Relaxed surfaces of TcP8F24Pt (P-43m)

Miller indices refer to the conventional cell with roughly a = 8.1 Å. A slab's termination, or an adsorbate's site, needn't be the most stable one. Unless it was free, the lattice is the bulk crystal's, which may come from another functional.

A (100) slab (48 F, 16 P, 2 Pt and 2 Tc atoms, net moment 4 μB), relaxed in r2SCAN+rVV10 with the first 34 atoms held:
68
Lattice="8.0574 0 0 0 8.0574 0 0 0 32.2297" pbc="T T F"
P 6.744 1.314 12.77
P 1.314 6.744 12.77
F 5.189 1.205 12.879
F 2.857 2.857 12.89
F 6.853 2.869 12.879
F 1.205 5.189 12.879
F 5.201 5.201 12.89
F 2.869 6.853 12.879
Tc 0 0 14.084
F 2.869 1.205 15.289
F 1.205 2.869 15.289
F 5.201 2.857 15.277
F 2.857 5.201 15.277
F 6.853 5.189 15.289
F 5.189 6.853 15.289
P 1.314 1.314 15.398
P 6.744 6.744 15.398
P 5.313 2.745 16.829
P 2.745 5.313 16.829
F 5.201 1.194 16.94
F 6.864 2.857 16.94
F 1.194 5.201 16.94
F 2.857 6.864 16.94
F 1.205 1.205 16.952
F 6.853 6.853 16.952
Pt 4.029 4.029 18.112
F 2.857 1.194 19.284
F 6.853 1.205 19.272
F 1.194 2.857 19.284
F 6.864 5.201 19.284
F 1.205 6.853 19.272
F 5.201 6.864 19.284
P 2.745 2.745 19.396
P 5.313 5.313 19.396
F 5.166 2.892 7.208
F 2.892 5.166 7.208
F 5.186 1.203 8.844
P 5.305 2.752 8.754
F 6.855 2.872 8.844
F 1.203 5.186 8.844
P 2.752 5.305 8.754
F 2.872 6.855 8.844
Pt 4.029 4.029 10.058
F 2.852 1.194 11.219
F 6.85 1.207 11.215
F 1.194 2.852 11.219
F 6.863 5.206 11.219
F 1.207 6.85 11.215
F 5.206 6.863 11.219
P 2.747 2.747 11.338
P 5.31 5.31 11.338
P 6.807 1.25 20.845
P 1.25 6.807 20.845
F 2.879 2.879 20.941
F 5.179 5.179 20.941
F 5.243 1.15 20.963
F 6.908 2.814 20.963
F 1.15 5.243 20.963
F 2.814 6.908 20.963
Tc 0 0 22.193
F 3.053 1.381 23.041
P 1.504 1.504 22.993
F 1.381 3.053 23.041
F 6.677 5.004 23.041
P 6.553 6.553 22.993
F 5.004 6.677 23.041
F 1.233 1.233 24.525
F 6.825 6.825 24.525

A (310) slab (96 F, 32 P, 4 Pt and 4 Tc atoms, net moment 4 μB), relaxed in r2SCAN+rVV10 with the first 68 atoms held:
136
Lattice="8.0574 0 0 0 25.4796 0 0 0 28.2888" pbc="T T F"
F 2.869 9.43 11.847
F 6.864 22.19 11.805
P 5.313 22.12 11.946
P 6.744 0.886 12.039
P 1.314 9.361 11.984
F 5.189 1.024 12.108
P 2.745 13.664 12.058
F 1.194 13.805 12.129
F 1.205 20.62 12.316
F 5.201 20.613 12.331
F 1.205 7.851 12.373
F 5.201 7.859 12.358
F 2.857 24.94 12.641
F 6.853 24.925 12.635
F 2.857 12.228 12.655
F 6.853 12.242 12.663
Tc 0 2.548 12.87
Pt 4.029 15.288 12.87
F 2.857 5.635 13.1
F 6.853 5.65 13.106
F 2.857 18.348 13.086
F 6.853 18.334 13.078
F 1.205 9.956 13.425
F 5.201 9.963 13.41
F 1.205 22.724 13.368
F 5.201 22.716 13.383
F 5.189 4.072 13.632
F 1.194 16.77 13.612
P 6.744 4.21 13.701
P 2.745 16.912 13.682
P 5.313 8.456 13.794
P 1.314 21.215 13.757
F 6.864 8.385 13.936
F 2.869 21.146 13.894
F 2.869 1.786 14.394
F 6.864 14.546 14.353
P 1.314 1.717 14.532
P 5.313 14.476 14.494
P 2.745 6.02 14.606
P 6.744 18.722 14.587
F 1.194 6.161 14.677
F 5.189 18.86 14.656
F 1.205 0.208 14.921
F 5.201 0.215 14.906
F 1.205 12.976 14.864
F 5.201 12.969 14.879
F 2.857 4.584 15.203
F 6.853 4.598 15.211
F 2.857 17.296 15.189
F 6.853 17.281 15.183
Pt 4.029 7.644 15.418
Tc 0 20.384 15.418
F 2.857 10.704 15.634
F 6.853 10.69 15.626
F 2.857 23.471 15.647
F 6.853 23.486 15.654
F 1.205 15.08 15.916
F 5.201 15.072 15.931
F 1.205 2.312 15.973
F 5.201 2.319 15.958
F 1.194 9.127 16.16
P 2.745 9.268 16.23
F 5.189 21.908 16.18
P 6.744 22.046 16.249
P 5.313 0.812 16.342
P 1.314 13.571 16.304
F 2.869 13.502 16.442
F 6.864 0.741 16.484
F 5.213 23.023 7.28
F 1.431 10.402 7.751
F 2.875 20.949 7.989
F 5.223 25.169 8.239
F 6.944 8.177 8.483
F 1.501 12.641 8.467
P 5.328 23.683 8.686
F 6.874 23.596 8.842
P 1.611 11.22 9.089
F 3.159 11.115 9.184
P 2.741 21.305 9.499
F 1.192 21.453 9.552
F 1.157 2.832 9.753
F 5.161 15.47 9.804
F 5.071 8.516 9.867
P 6.617 8.419 10.009
F 2.858 19.863 10.073
Tc 0.052 10.113 10.306
Pt 4.028 22.924 10.327
F 2.841 0.502 10.529
F 6.84 0.501 10.527
F 6.725 6.941 10.475
F 6.959 13.179 10.529
F 2.871 13.315 10.548
F 1.161 4.921 10.829
F 5.167 17.586 10.827
F 5.289 11.606 11.057
F 1.194 24.401 11.059
P 2.746 24.546 11.136
P 1.3 3.41 11.195
P 6.852 11.745 11.165
P 5.304 16.086 11.227
F 2.855 3.351 11.303
F 6.853 16.022 11.347
F 6.853 6.909 16.941
F 2.855 19.581 16.986
P 5.304 6.845 17.062
P 6.852 11.187 17.123
P 1.3 19.522 17.094
F 5.289 11.326 17.232
P 2.746 23.865 17.153
F 1.194 24.01 17.23
F 5.167 5.346 17.462
F 1.161 18.011 17.46
F 2.871 9.617 17.741
F 6.959 9.753 17.76
F 6.725 15.991 17.814
F 2.841 22.43 17.76
F 6.84 22.431 17.762
Pt 4.028 0.007 17.962
Tc 0.052 12.819 17.983
F 2.858 3.068 18.215
P 6.617 14.512 18.28
F 5.071 14.416 18.422
F 5.161 7.462 18.485
F 1.157 20.1 18.536
F 1.192 1.479 18.737
P 2.741 1.626 18.789
F 3.159 11.816 19.105
P 1.611 11.712 19.199
F 6.874 24.815 19.447
P 5.328 24.729 19.603
F 1.501 10.291 19.822
F 6.944 14.755 19.806
F 5.223 23.242 20.05
F 2.875 1.982 20.3
F 1.431 12.529 20.538
F 5.213 25.388 21.009

A (211) slab (96 F, 32 P, 4 Pt and 4 Tc atoms, net moment 6 μB), relaxed in r2SCAN+rVV10 with the first 68 atoms held:
136
Lattice="11.3948 0 0 0 13.9558 0 0 0 29.9765" pbc="T T F"
P 3.882 6.237 11.803
P 7.513 6.237 11.803
P 3.839 13.197 11.779
P 7.555 13.197 11.779
F 1.176 2.996 12.209
F 4.521 3.047 12.172
F 6.874 3.047 12.172
F 10.218 2.996 12.209
F 1.176 9.993 12.155
F 4.522 9.968 12.173
F 6.873 9.968 12.173
F 10.219 9.993 12.155
F 2.817 12.3 12.547
F 8.578 12.3 12.547
F 2.864 5.341 12.573
F 8.531 5.341 12.573
F 0 11.913 12.834
Tc 5.697 0 12.852
P 5.697 2.276 12.852
F 0 4.917 12.888
Pt 5.697 6.978 12.852
P 5.697 9.202 12.852
F 1.658 0.689 13.826
F 9.737 0.689 13.826
F 1.704 7.648 13.799
F 9.691 7.648 13.799
F 5.697 3.047 14.21
F 5.697 9.968 14.209
F 2.833 2.609 14.505
F 8.561 2.609 14.505
F 2.88 9.569 14.478
F 8.514 9.569 14.478
P 5.697 6.237 14.948
P 5.697 13.197 14.997
P 1.816 1.585 15.093
P 9.579 1.585 15.093
P 1.858 8.545 15.068
P 9.537 8.545 15.068
F 4.522 5.341 15.445
F 6.873 5.341 15.445
F 1.176 5.316 15.462
F 10.219 5.316 15.462
F 4.521 12.3 15.498
F 6.874 12.3 15.498
F 1.176 12.351 15.462
F 10.218 12.351 15.462
F 2.88 7.648 15.837
F 8.514 7.648 15.837
F 2.833 0.689 15.863
F 8.561 0.689 15.863
Pt 0 2.326 16.141
P 0 4.55 16.141
F 5.697 7.261 16.123
Tc 0 9.304 16.141
P 0 11.579 16.141
F 5.697 0.265 16.178
F 3.993 2.996 17.088
F 7.401 2.996 17.088
F 4.04 9.993 17.116
F 7.355 9.993 17.116
F 0 5.316 17.499
F 0 12.351 17.5
F 2.817 4.917 17.767
F 8.578 4.917 17.767
F 2.864 11.913 17.795
F 8.531 11.913 17.795
P 0 1.585 18.238
P 0 8.545 18.287
F 1.601 9.875 7.278
F 9.794 9.875 7.278
F 1.905 3.096 7.567
F 9.489 3.096 7.567
F 2.824 11.785 7.89
F 8.571 11.785 7.89
F 3.102 5.032 8.185
F 8.292 5.032 8.185
P 1.8 10.794 8.517
P 9.594 10.794 8.517
P 2.153 3.99 8.838
P 9.241 3.99 8.838
F 1.174 7.343 8.849
F 10.221 7.343 8.849
F 1.17 0.643 8.874
F 10.225 0.643 8.874
F 2.801 9.899 9.304
F 8.594 9.899 9.304
F 3.224 3.086 9.515
F 8.171 3.086 9.515
Tc 0 4.336 9.488
P 0 6.526 9.495
Pt 0 11.596 9.558
P 0 13.813 9.553
F 3.99 12.306 10.504
F 7.405 12.306 10.504
F 4.099 5.329 10.559
F 7.295 5.329 10.559
F 0 0.618 10.914
F 0 7.279 10.871
F 2.824 0.269 11.185
F 8.571 0.269 11.185
F 2.874 7.235 11.166
F 8.521 7.235 11.166
P 0 3.885 11.677
P 0 10.887 11.659
P 3.9 3.928 18.352
P 7.495 3.928 18.352
F 4.512 7.696 18.385
F 6.883 7.696 18.385
P 3.871 10.876 18.38
P 7.524 10.876 18.38
F 1.178 0.691 18.73
F 10.217 0.691 18.73
F 4.52 0.62 18.824
F 6.875 0.62 18.824
F 1.178 7.649 18.783
F 10.217 7.649 18.783
P 5.697 6.856 18.936
F 2.896 3.02 19.15
F 8.499 3.02 19.15
F 2.836 9.992 19.141
F 8.559 9.992 19.141
F 0 2.613 19.407
Pt 5.697 11.563 19.426
P 5.697 13.769 19.447
Tc 5.697 4.669 19.459
F 0 9.569 19.465
F 5.697 7.459 20.397
F 5.697 0.484 20.855
P 5.697 3.342 21.314
P 5.697 10.764 21.5
F 4.514 2.534 21.912
F 6.881 2.534 21.912
F 4.52 9.857 21.96
F 6.875 9.857 21.96
F 5.697 4.517 22.367
F 5.697 11.752 22.703

A (221) slab (96 F, 32 P, 4 Pt and 4 Tc atoms, net moment 8 μB), relaxed in r2SCAN+rVV10 with the first 78 atoms held:
136
Lattice="11.3948 0 0 5.6974 17.0923 0 0 0 29.2383" pbc="T T F"
P 11.395 2.504 11.64
F 2.817 4.169 11.551
F 8.578 4.169 11.551
F 11.395 12.721 11.569
P 9.579 8.285 11.759
P 13.21 8.285 11.759
F 11.395 4.019 12.009
F 8.578 12.55 12.019
F 14.212 12.55 12.019
Pt 11.395 9.496 12.186
P 5.697 15.152 12.216
F 4.522 2.05 12.592
F 6.873 2.05 12.592
F 1.176 2.06 12.563
F 10.219 2.06 12.563
F 3.993 10.589 12.573
F 7.401 10.589 12.573
F 2.833 7.999 12.904
F 8.561 7.999 12.904
F 5.697 16.567 12.879
P 5.697 6.317 13.033
P 7.555 12.055 13.091
P 15.234 12.055 13.091
F 5.697 7.834 13.406
F 8.561 16.379 13.373
F 14.228 16.379 13.373
Tc 5.697 13.294 13.529
P 5.697 1.816 13.588
F 10.218 5.894 13.901
F 12.571 5.894 13.901
F 9.737 14.419 13.927
F 13.052 14.419 13.927
F 4.521 5.873 13.961
F 6.874 5.873 13.961
F 8.578 11.766 14.237
F 14.212 11.766 14.237
F 5.697 3.225 14.254
P 11.395 10.101 14.326
P 9.579 15.882 14.444
P 13.21 15.882 14.444
F 2.88 3.054 14.704
F 8.514 3.054 14.704
F 11.395 11.616 14.694
Pt 5.697 0 14.872
P 11.395 5.656 14.901
F 10.219 9.656 15.249
F 12.571 9.656 15.249
F 1.704 1.094 15.259
F 9.691 1.094 15.259
F 4.522 9.646 15.277
F 6.873 9.646 15.277
F 11.395 7.071 15.565
F 8.561 15.595 15.59
F 14.228 15.595 15.59
P 5.697 13.913 15.719
P 1.858 2.56 15.777
P 9.537 2.56 15.777
F 2.864 6.883 16.059
F 8.531 6.883 16.059
F 5.697 15.431 16.092
Tc 11.395 3.798 16.215
P 5.697 9.412 16.274
F 4.04 4.924 16.613
F 7.355 4.924 16.613
F 4.521 13.47 16.647
F 6.874 13.47 16.647
F 10.218 13.491 16.587
F 12.571 13.491 16.587
F 2.88 2.27 16.923
F 8.514 2.27 16.923
F 5.697 10.822 16.94
P 5.697 0.605 17.012
P 3.882 6.386 17.13
P 7.513 6.386 17.13
F 5.697 2.12 17.38
F 8.514 10.651 17.39
F 14.275 10.651 17.39
Pt 5.697 7.597 17.558
F 10.22 4.086 7.301
F 12.569 4.086 7.301
F 2.86 1.343 8.018
F 8.535 1.343 8.018
P 11.395 3.815 8.287
F 7.417 16.43 8.473
F 15.373 16.43 8.472
F 4.543 8.435 8.811
F 6.848 8.43 8.813
F 11.395 5.19 9.02
P 1.84 0.78 9.052
P 9.555 0.78 9.052
F 3.145 4.943 9.351
F 8.246 4.944 9.352
Pt 11.395 1.948 9.499
P 5.694 8.197 9.838
F 10.221 11.533 9.903
F 12.568 11.533 9.903
F 4.294 3.076 10.112
F 7.1 3.075 10.114
F 2.839 0.473 10.207
F 8.556 0.472 10.207
P 4.008 4.535 10.612
P 7.385 4.534 10.614
F 5.697 9.568 10.56
F 8.571 8.827 10.701
F 14.219 8.827 10.701
Tc 5.697 5.981 10.84
P 11.395 11.314 10.902
F 9.715 6.837 11.203
F 13.075 6.837 11.202
F 6.871 15.384 11.211
F 15.919 15.384 11.211
P 11.395 13.114 17.537
F 9.868 8.771 17.818
F 12.921 8.771 17.818
F 4.524 0.147 17.928
F 6.871 0.147 17.928
F 2.864 6.092 18.276
F 8.53 6.092 18.276
P 11.395 4.415 18.418
P 9.622 10.195 18.416
P 13.168 10.195 18.416
F 11.395 14.423 18.403
F 11.395 5.925 18.807
Tc 11.395 11.373 19.075
F 10.22 3.951 19.336
F 12.569 3.951 19.336
F 8.597 9.74 19.52
F 14.193 9.74 19.52
P 5.697 8.16 19.714
F 5.697 9.66 20.129
F 4.524 7.675 20.614
F 6.871 7.675 20.614
P 11.395 10.316 21.09
F 10.233 9.417 21.598
F 12.557 9.418 21.598
F 11.394 11.365 22.252

A (110) slab (48 F, 16 P, 2 Pt and 2 Tc atoms, net moment 2 μB), relaxed in r2SCAN+rVV10 with the first 24 atoms held:
68
Lattice="8.0574 0 0 0 11.3948 0 0 0 25.8983" pbc="T T F"
F 2.857 2.833 11.276
F 6.853 2.817 11.277
F 2.857 8.561 11.276
F 6.853 8.578 11.277
F 6.864 0 11.758
F 2.869 5.697 11.804
P 5.313 0 11.916
P 1.314 5.697 11.958
F 1.205 1.176 12.917
F 5.201 1.176 12.934
F 1.205 10.218 12.917
F 5.201 10.219 12.934
F 1.205 4.521 12.981
F 5.201 4.522 12.964
F 1.205 6.874 12.981
F 5.201 6.873 12.964
P 1.314 0 13.94
P 5.313 5.697 13.982
F 2.869 0 14.094
F 6.864 5.697 14.14
F 2.857 2.864 14.622
F 6.853 2.88 14.621
F 2.857 8.531 14.622
F 6.853 8.514 14.621
F 5.297 1.175 7.304
F 1.908 4.544 7.338
F 1.908 6.851 7.338
F 5.297 10.22 7.304
P 5.384 0 8.322
P 2.038 5.697 8.385
F 6.925 0 8.538
F 3.572 5.697 8.592
F 3.08 2.862 8.941
F 6.808 3.167 8.945
F 6.808 8.227 8.945
F 3.08 8.533 8.941
F 1.261 1.741 9.934
F 1.261 9.654 9.934
Tc 0.249 5.697 10.008
Pt 4.049 0 10.104
P 2.811 1.833 10.082
P 2.811 9.561 10.082
P 6.861 4.016 10.28
F 5.315 4.286 10.325
F 5.315 7.109 10.325
P 6.861 7.379 10.28
F 5.315 1.412 15.573
P 6.861 1.681 15.619
P 6.861 9.713 15.619
F 5.315 9.983 15.573
P 2.811 3.864 15.816
Pt 4.049 5.697 15.794
P 2.811 7.531 15.816
Tc 0.249 0 15.89
F 1.261 3.956 15.964
F 1.261 7.438 15.964
F 6.808 2.53 16.953
F 3.08 2.836 16.958
F 3.08 8.559 16.958
F 6.808 8.865 16.953
F 3.572 0 17.306
F 6.925 5.697 17.361
P 2.038 0 17.513
P 5.384 5.697 17.577
F 1.908 1.153 18.56
F 5.297 4.522 18.594
F 5.297 6.872 18.594
F 1.908 10.242 18.56

A (210) slab (72 F, 24 P, 3 Pt and 3 Tc atoms, net moment 7 μB), relaxed in r2SCAN+rVV10 with the first 63 atoms held:
102
Lattice="8.0574 0 0 0 18.0168 0 0 0 29.6129" pbc="T T F"
F 5.189 1.987 11.543
F 5.201 11.02 11.567
F 2.857 6.692 11.872
F 6.853 6.708 11.876
F 6.864 15.691 11.852
P 5.313 15.641 12.002
Tc 0 3.603 12.082
P 5.313 9.583 12.161
F 2.857 0.515 12.291
F 6.853 0.499 12.287
F 6.864 9.533 12.311
F 5.189 5.22 12.62
F 1.205 14.208 12.58
F 5.201 14.204 12.596
P 6.744 5.366 12.669
P 2.745 7.286 13.309
F 1.205 16.44 13.324
F 5.201 16.435 13.34
F 1.194 7.436 13.359
F 2.869 3.065 13.698
F 2.857 12.068 13.664
F 6.853 12.053 13.658
P 1.314 3.016 13.844
Pt 4.029 9.008 13.883
P 1.314 15.001 13.922
F 2.857 5.949 14.103
F 6.853 5.964 14.109
F 2.869 14.952 14.068
F 1.205 1.576 14.442
F 5.201 1.582 14.427
F 1.194 10.581 14.407
P 2.745 10.731 14.457
P 6.744 12.651 15.097
F 5.189 12.797 15.146
F 1.205 3.809 15.186
F 5.201 3.813 15.17
F 6.864 8.484 15.456
F 2.857 17.502 15.475
F 6.853 17.518 15.48
P 5.313 8.434 15.606
Tc 0 14.413 15.685
P 5.313 2.376 15.764
F 6.864 2.326 15.914
F 2.857 11.325 15.895
F 6.853 11.309 15.89
F 1.205 7.001 16.184
F 5.201 6.997 16.199
F 5.189 16.03 16.224
P 6.744 16.176 16.273
P 2.745 0.079 16.912
F 1.205 9.234 16.928
F 5.201 9.228 16.943
F 1.194 0.229 16.962
F 6.853 4.846 17.261
F 2.857 4.862 17.267
F 2.869 13.875 17.301
P 1.314 13.826 17.448
Pt 4.029 1.802 17.487
P 1.314 7.794 17.526
F 2.869 7.746 17.672
F 2.857 16.759 17.706
F 6.853 16.774 17.712
F 1.205 12.386 18.046
F 5.215 15.875 7.256
F 5.228 0.118 7.903
F 2.876 13.922 8.249
P 5.329 16.726 8.556
F 6.875 16.66 8.725
F 1.183 3.401 8.966
F 1.19 5.629 9.711
P 2.741 14.488 9.694
F 1.192 14.641 9.724
F 2.842 1.243 10.052
F 6.845 1.25 10.055
P 1.317 4.192 10.304
Pt 4.027 16.207 10.286
F 2.869 4.143 10.437
F 2.856 13.14 10.465
F 5.182 8.791 10.827
F 1.194 17.773 10.802
P 2.746 17.926 10.857
P 6.745 1.843 11.499
F 1.178 3.352 17.945
P 2.727 3.498 18.008
P 6.86 5.545 18.677
F 6.718 10.392 18.69
F 5.298 5.69 18.774
F 1.191 14.616 18.788
F 6.857 1.321 19.084
P 5.31 1.274 19.227
Tc 0.058 7.281 19.295
P 6.615 8.991 19.357
F 2.823 4.027 19.471
F 6.981 4.213 19.503
F 5.068 8.906 19.504
F 5.181 17.872 19.855
F 5.175 2.103 20.537
F 3.178 6.407 20.491
P 1.632 6.347 20.633
F 6.933 9.446 20.836
F 1.514 5.036 21.461
F 1.497 7.356 21.839

A (111) slab (72 F, 24 P, 3 Pt and 3 Tc atoms, net moment 7 μB), relaxed in r2SCAN+rVV10 with the first 60 atoms held:
102
Lattice="11.3948 0 0 5.6974 9.8682 0 0 0 30.7541" pbc="T T F"
F 11.395 1.358 11.847
F 6.873 9.189 11.847
F 15.916 9.189 11.847
F 9.737 4.264 11.872
F 13.052 4.264 11.872
F 8.561 6.301 11.872
F 14.228 6.301 11.872
F 10.219 9.172 11.872
F 12.571 9.172 11.872
P 9.579 5.531 12.767
P 13.21 5.531 12.767
P 11.395 8.675 12.767
P 5.697 3.289 13.458
Pt 11.395 6.579 13.509
F 8.561 4.943 13.792
F 14.228 4.943 13.792
F 11.395 9.851 13.792
F 4.521 2.61 14.23
F 6.874 2.61 14.23
F 10.218 2.647 14.178
F 12.571 2.647 14.178
F 5.697 4.648 14.23
F 7.401 7.526 14.178
F 15.388 7.526 14.178
F 8.578 9.564 14.178
F 14.212 9.564 14.178
P 11.395 2.145 15.076
P 7.555 8.795 15.076
P 15.234 8.795 15.076
P 11.395 6.579 15.732
Tc 0 0 15.835
F 11.395 3.326 16.1
F 8.578 8.205 16.1
F 14.212 8.205 16.1
F 4.04 0.975 16.524
F 7.355 0.975 16.524
F 2.864 3.011 16.524
F 8.531 3.011 16.524
F 4.522 5.882 16.524
F 6.873 5.882 16.524
F 10.219 5.9 16.499
F 12.571 5.9 16.499
F 11.395 7.937 16.499
P 3.882 2.241 17.419
P 7.513 2.241 17.419
P 5.697 5.386 17.419
P 0 0 18.11
Pt 5.697 3.289 18.161
F 2.864 1.654 18.444
F 8.531 1.654 18.444
F 5.697 6.561 18.444
F 9.691 4.237 18.83
F 13.099 4.237 18.83
F 8.514 6.274 18.83
F 14.275 6.274 18.83
F 10.218 9.226 18.83
F 12.571 9.226 18.83
F 11.395 1.358 18.882
F 6.874 9.189 18.882
F 15.916 9.189 18.882
F 10.224 2.523 7.12
F 12.565 2.523 7.12
F 7.297 7.593 7.12
F 15.492 7.593 7.12
F 8.468 9.62 7.12
F 14.322 9.62 7.12
P 11.395 2.078 8.044
P 7.497 8.829 8.044
P 15.292 8.829 8.044
Pt 0 0 8.843
F 4.318 1.138 8.959
F 7.077 1.138 8.959
F 3.144 3.171 8.959
F 8.251 3.171 8.959
F 11.395 3.294 9.019
F 4.524 5.56 8.959
F 6.871 5.56 8.959
F 8.55 8.221 9.019
F 14.24 8.221 9.019
P 4.077 2.354 9.904
P 7.318 2.354 9.904
P 5.697 5.16 9.904
F 2.937 1.695 10.767
F 8.458 1.695 10.767
F 5.697 6.477 10.767
Tc 5.697 3.289 11.045
P 0 0 11.067
P 9.543 5.51 19.722
P 13.246 5.51 19.722
P 11.395 8.717 19.722
P 5.697 3.289 20.39
Tc 11.395 6.579 20.487
F 5.697 0.023 20.754
F 2.869 4.923 20.754
F 8.526 4.923 20.754
F 4.521 2.61 21.148
F 6.874 2.61 21.148
F 5.697 4.648 21.148
P 11.395 6.579 22.772
F 10.218 5.899 23.536
F 12.572 5.899 23.536
F 11.395 7.938 23.536
